Relaxed point defects in Ni4Ge3Si (P21/m)

Each is one defect in a periodic cell, named by the atoms that it adds and removes. Nearby atoms may have rearranged, and its site needn't be the most stable one. Unless it was free, the lattice is the bulk crystal's, which may come from another functional.

One interstitial C atom (CGe24Ni32Si8), relaxed in r2SCAN with the lattice free:
65
Lattice="0 -13.8671 0.0001 -5.2465 0 -11.5108 10.5015 6.9336 11.5114" pbc="T T T"
Ni -2.632 -7.802 -7.563
Ni -2.621 -11.282 -7.539
Ni -2.621 -4.323 -7.539
Ni -2.567 -0.869 -7.488
Ge -1.622 -7.802 -5.266
Ge -1.612 -11.269 -5.237
Ge -1.612 -4.335 -5.237
Ge -1.595 -0.869 -5.236
Ni -0.031 -9.524 -4.613
Ni -0.031 -6.081 -4.613
Ni -0.019 -2.602 -4.603
Ni -0.019 0.865 -4.603
Ge 1.01 -7.802 -3.357
Ge 1 -4.343 -3.368
Ge 1.016 -0.869 -3.35
Ge 1 2.606 -3.368
Si -0.958 -13.007 -2.383
Si -0.973 -9.53 -2.392
Si -0.973 -6.075 -2.392
Si -0.958 -2.597 -2.383
Ni 2.74 -7.802 -1.804
Ni 2.735 -4.347 -1.832
Ni 2.735 2.61 -1.832
Ni 2.717 -0.869 -1.742
Ni 0.005 -11.255 -1.159
Ni 0.006 -7.802 -1.164
Ni 0.005 -4.349 -1.159
Ni 0.025 -0.869 -1.133
Ge 1.623 -2.642 -0.561
Ge 1.623 0.905 -0.561
Ge 1.649 -9.535 -0.541
Ge 1.649 -6.07 -0.541
Ge 3.633 -7.802 0.504
Ge 3.61 -4.361 0.471
Ge 3.675 -0.869 0.529
Ge 3.61 2.624 0.471
Ni 5.227 -5.994 1.12
Ni 5.287 -2.619 1.143
Ni 5.287 0.882 1.143
Ni 5.227 4.257 1.12
Ni 2.548 -2.74 1.732
Ni 2.548 1.003 1.732
Ni 2.539 -9.505 1.789
Ni 2.539 -6.099 1.789
C 2.461 -0.869 2.145
Si 6.253 -4.312 2.391
Si 6.228 -0.869 2.371
Si 6.253 2.574 2.391
Si 5.927 6.065 2.351
Ge 4.245 -9.568 3.365
Ge 4.245 -6.036 3.365
Ge 4.292 -2.637 3.358
Ge 4.292 0.9 3.358
Ni 5.292 -7.802 4.593
Ni 5.307 -4.355 4.643
Ni 5.307 -0.869 4.592
Ni 5.307 2.618 4.643
Ge 6.895 -6.072 5.294
Ge 6.88 -2.6 5.264
Ge 6.88 0.863 5.264
Ge 6.895 4.335 5.294
Ni 7.896 -6.069 7.578
Ni 7.891 -2.597 7.568
Ni 7.891 0.86 7.568
Ni 7.896 4.332 7.578

One Ni vacancy (Ge36Ni47Si12), relaxed in r2SCAN:
95
Lattice="10.5599 0 0.0016 -5.28 -10.2191 -0.0008 0.0081 0 -11.5141" pbc="T T T"
Ge -1.635 -7.663 -11.005
Ge 3.631 -7.673 -11.003
Ge 3.632 -4.267 -11.008
Ge -1.648 -4.249 -11.009
Ge 3.645 -0.853 -11.004
Ge 8.911 -0.843 -11.002
Ni 0.004 -9.368 -10.377
Ni 5.295 -9.368 -10.37
Ni 5.289 -5.976 -10.377
Ni 0.013 -5.939 -10.388
Ni 5.293 -2.577 -10.387
Ni 0.009 -2.539 -10.377
Ni -2.722 -9.368 -9.702
Ni 2.538 -9.368 -9.695
Ni -2.733 -5.961 -9.715
Ni 2.546 -5.968 -9.72
Ni 2.547 -2.555 -9.714
Ni 7.826 -2.548 -9.719
Si 0.975 -7.653 -9.123
Si 6.269 -7.669 -9.104
Si 6.265 -4.268 -9.117
Si 0.985 -4.248 -9.118
Si 6.255 -0.863 -9.122
Si 0.989 -0.847 -9.105
Ge -0.978 -9.368 -8.158
Ge 4.277 -9.368 -8.152
Ge 4.275 -5.974 -8.169
Ge -0.992 -5.937 -8.183
Ge 4.288 -2.579 -8.182
Ge -1.005 -2.542 -8.17
Ni -2.633 -7.672 -7.568
Ni 2.612 -7.692 -7.557
Ni 2.632 -4.261 -7.568
Ni 7.912 -4.255 -7.567
Ni 2.647 -0.844 -7.567
Ni 7.892 -0.824 -7.557
Ni 5.326 -7.659 -6.881
Ni 0.036 -7.634 -6.917
Ni 5.329 -4.278 -6.887
Ni 0.049 -4.238 -6.888
Ni 0.046 -0.857 -6.881
Ni 5.316 -0.882 -6.916
Ge -3.631 -9.368 -6.233
Ge 1.644 -5.966 -6.233
Ge 6.952 -5.977 -6.218
Ge 6.924 -2.55 -6.232
Ge 1.672 -2.539 -6.219
Ge 1.509 -9.368 -6.133
Ge 3.633 -7.663 -5.28
Ge -1.615 -4.273 -5.264
Ge 3.664 -4.243 -5.263
Ge 8.913 -0.853 -5.279
Ge -1.578 -7.714 -5.229
Ge 3.702 -0.802 -5.228
Ni 5.247 -9.368 -4.618
Ni -0.022 -6.024 -4.603
Ni 5.245 -5.966 -4.626
Ni -0.035 -2.55 -4.627
Ni 5.257 -2.492 -4.602
Ni 2.661 -9.368 -3.954
Ni -2.636 -9.368 -3.939
Ni -2.624 -5.956 -3.935
Ni 2.649 -5.953 -3.937
Ni 2.656 -2.56 -3.934
Ni 7.929 -2.563 -3.936
Ge 0.981 -7.771 -3.374
Ge 6.261 -0.745 -3.374
Ge 6.272 -7.659 -3.336
Ge 0.986 -4.274 -3.348
Ge 6.266 -4.242 -3.347
Ge 0.992 -0.857 -3.337
Si -0.999 -9.368 -2.406
Si 4.308 -9.368 -2.388
Si -0.971 -5.954 -2.386
Si 4.299 -5.969 -2.403
Si 4.309 -2.562 -2.385
Si -0.981 -2.547 -2.404
Ni -2.546 -7.652 -1.806
Ni 2.727 -7.67 -1.814
Ni 2.733 -4.257 -1.81
Ni 8.013 -4.259 -1.809
Ni 2.734 -0.864 -1.805
Ni 8.007 -0.846 -1.813
Ni -0.011 -7.677 -1.142
Ni 5.274 -7.662 -1.127
Ni 5.272 -4.279 -1.133
Ni -0.008 -4.237 -1.134
Ni -0.006 -0.854 -1.128
Ni 5.269 -0.839 -1.141
Ge -3.626 -9.368 -0.512
Ge 1.653 -9.368 -0.495
Ge 1.633 -5.968 -0.536
Ge 6.929 -5.959 -0.506
Ge 1.649 -2.557 -0.507
Ge 6.913 -2.548 -0.536

One Ge vacancy (Ge35Ni48Si12), relaxed in r2SCAN:
95
Lattice="10.5599 0 0.0016 -5.28 -10.2191 -0.0008 0.0081 0 -11.5141" pbc="T T T"
Ge -1.749 -7.735 -11.058
Ge 3.531 -0.781 -11.057
Ge 3.653 -7.693 -11.002
Ge -1.643 -4.255 -11.006
Ge 3.637 -4.261 -11.005
Ge 8.933 -0.823 -11.001
Ni -0.021 -9.368 -10.367
Ni 5.344 -9.368 -10.399
Ni -0.023 -5.998 -10.388
Ni 5.302 -5.977 -10.385
Ni 0.022 -2.539 -10.386
Ni 5.257 -2.518 -10.388
Ni -2.69 -9.368 -9.661
Ni 2.52 -9.368 -9.7
Ni 2.544 -5.968 -9.713
Ni -2.726 -5.945 -9.712
Ni 2.554 -2.571 -9.711
Ni 7.824 -2.548 -9.713
Si 6.304 -7.693 -9.161
Si 1.024 -0.823 -9.162
Si 0.968 -7.668 -9.111
Si 0.976 -4.268 -9.135
Si 6.256 -4.248 -9.134
Si 6.248 -0.848 -9.11
Ge 4.304 -9.368 -8.22
Ge -0.993 -5.963 -8.178
Ge 4.297 -5.969 -8.185
Ge 4.287 -2.553 -8.177
Ge -0.983 -2.546 -8.186
Ge -0.988 -9.368 -8.141
Ni -2.648 -7.651 -7.559
Ni 2.637 -7.67 -7.577
Ni 2.632 -4.268 -7.58
Ni 7.912 -4.248 -7.579
Ni 2.632 -0.865 -7.558
Ni 7.917 -0.846 -7.576
Ni 0.043 -7.659 -6.877
Ni 5.322 -7.676 -6.91
Ni 0.042 -4.258 -6.906
Ni 5.322 -4.258 -6.905
Ni 5.323 -0.857 -6.876
Ni 0.042 -0.84 -6.911
Ge -3.634 -9.368 -6.235
Ge 1.652 -9.368 -6.225
Ge 1.649 -5.962 -6.238
Ge 6.918 -5.955 -6.241
Ge 1.638 -2.561 -6.242
Ge 6.928 -2.554 -6.237
Ge -1.643 -7.661 -5.266
Ge 3.654 -7.674 -5.276
Ge 3.656 -4.273 -5.284
Ge -1.624 -4.243 -5.285
Ge 3.637 -0.855 -5.265
Ge 8.934 -0.842 -5.275
Ni -0.036 -9.368 -4.619
Ni 5.257 -9.368 -4.609
Ni -0.032 -5.967 -4.621
Ni 5.255 -5.984 -4.611
Ni -0.025 -2.532 -4.612
Ni 5.248 -2.549 -4.62
Ni -2.632 -5.939 -3.963
Ni 2.648 -2.577 -3.962
Ni -2.632 -9.368 -3.924
Ni 2.688 -9.368 -3.911
Ni 2.653 -5.965 -3.942
Ni 7.933 -2.551 -3.941
Ge 0.994 -7.675 -3.333
Ge 6.29 -7.681 -3.284
Ge 0.994 -4.254 -3.341
Ge 6.274 -4.262 -3.341
Ge 1.01 -0.835 -3.285
Ge 6.274 -0.84 -3.332
Si -1.001 -9.368 -2.372
Si 4.289 -5.966 -2.389
Si -0.981 -5.947 -2.402
Si 4.299 -2.569 -2.401
Si -0.99 -2.55 -2.39
Si 4.348 -9.368 -2.32
Ni 2.72 -7.674 -1.796
Ni -2.479 -7.626 -1.834
Ni 8.01 -4.268 -1.799
Ni 2.73 -4.248 -1.8
Ni 2.801 -0.89 -1.833
Ni 8 -0.842 -1.795
Ni -0.014 -7.658 -1.122
Ni 5.262 -7.618 -1.135
Ni 5.276 -4.271 -1.131
Ni -0.004 -4.245 -1.132
Ni -0.018 -0.898 -1.136
Ni 5.266 -0.858 -1.122
Ge 1.622 -9.368 -0.496
Ge 1.642 -5.967 -0.502
Ge 6.935 -6.01 -0.523
Ge 1.655 -2.506 -0.524
Ge 6.922 -2.549 -0.502

One Si vacancy (Ge36Ni48Si11), relaxed in r2SCAN:
95
Lattice="10.5599 0 0.0016 -5.28 -10.2191 -0.0008 0.0081 0 -11.5141" pbc="T T T"
Ge -1.628 -7.669 -11.056
Ge 3.652 -0.847 -11.055
Ge 3.63 -7.681 -11.008
Ge -1.641 -4.265 -10.998
Ge 3.639 -4.251 -10.997
Ge 8.91 -0.835 -11.007
Ni -0.001 -9.368 -10.39
Ni 5.336 -9.368 -10.42
Ni 5.29 -5.967 -10.373
Ni 0.014 -5.935 -10.359
Ni 5.294 -2.581 -10.358
Ni 0.01 -2.549 -10.374
Ni -2.709 -9.368 -9.727
Ni 2.535 -9.368 -9.713
Ni -2.723 -5.981 -9.712
Ni 2.556 -5.964 -9.705
Ni 7.836 -2.552 -9.705
Ni 2.557 -2.535 -9.711
Si 0.977 -7.657 -9.124
Si 6.278 -7.678 -9.122
Si 6.274 -4.273 -9.103
Si 0.994 -4.243 -9.104
Si 6.257 -0.859 -9.123
Si 0.998 -0.838 -9.123
Ge -0.987 -9.368 -8.173
Ge 4.301 -9.368 -8.201
Ge -0.993 -5.954 -8.167
Ge 4.296 -5.962 -8.169
Ge -0.984 -2.554 -8.17
Ge 4.287 -2.562 -8.166
Ni -2.643 -7.676 -7.562
Ni 2.641 -7.659 -7.589
Ni 2.639 -4.257 -7.562
Ni 7.919 -4.259 -7.561
Ni 7.921 -0.857 -7.588
Ni 2.637 -0.84 -7.561
Ni 0.039 -7.651 -6.905
Ni 5.322 -7.674 -6.891
Ni 5.322 -4.269 -6.881
Ni 0.042 -4.247 -6.882
Ni 5.319 -0.865 -6.904
Ni 0.042 -0.842 -6.891
Ge 1.654 -9.368 -6.28
Ge -3.63 -9.368 -6.208
Ge 1.645 -5.961 -6.238
Ge 6.934 -5.973 -6.229
Ge 6.925 -2.555 -6.237
Ge 1.654 -2.543 -6.23
Ge 3.63 -7.669 -5.277
Ge 3.638 -4.269 -5.261
Ge -1.642 -4.247 -5.262
Ge 8.91 -0.847 -5.276
Ge -1.601 -7.697 -5.234
Ge 3.679 -0.819 -5.234
Ni 0.021 -9.368 -4.702
Ni 5.217 -9.368 -4.626
Ni 5.244 -5.97 -4.62
Ni -0.029 -5.947 -4.629
Ni 5.251 -2.569 -4.628
Ni -0.036 -2.546 -4.621
Ni -2.631 -9.368 -3.959
Ni 2.62 -9.368 -3.949
Ni -2.619 -5.976 -3.945
Ni 2.62 -5.991 -3.937
Ni 2.661 -2.54 -3.945
Ni 7.9 -2.524 -3.936
Ge 0.899 -7.722 -3.298
Ge 6.288 -7.684 -3.335
Ge 0.998 -4.251 -3.342
Ge 6.278 -4.265 -3.342
Ge 1.008 -0.832 -3.336
Ge 6.179 -0.794 -3.297
Si 4.27 -9.368 -2.4
Si -0.964 -5.991 -2.401
Si 4.29 -5.97 -2.402
Si -0.99 -2.546 -2.403
Si 4.316 -2.525 -2.4
Ni 2.711 -7.66 -1.805
Ni -2.559 -7.583 -1.791
Ni 8.021 -4.276 -1.808
Ni 2.741 -4.24 -1.809
Ni 2.721 -0.933 -1.79
Ni 7.991 -0.856 -1.804
Ni 5.254 -7.672 -1.136
Ni 0.073 -7.557 -1.082
Ni -0.01 -4.264 -1.137
Ni 5.27 -4.252 -1.137
Ni 5.353 -0.959 -1.081
Ni -0.026 -0.844 -1.137
Ge -3.572 -9.368 -0.607
Ge 1.594 -9.368 -0.541
Ge 6.909 -5.958 -0.506
Ge 1.668 -5.927 -0.491
Ge 1.629 -2.558 -0.507
Ge 6.948 -2.589 -0.491
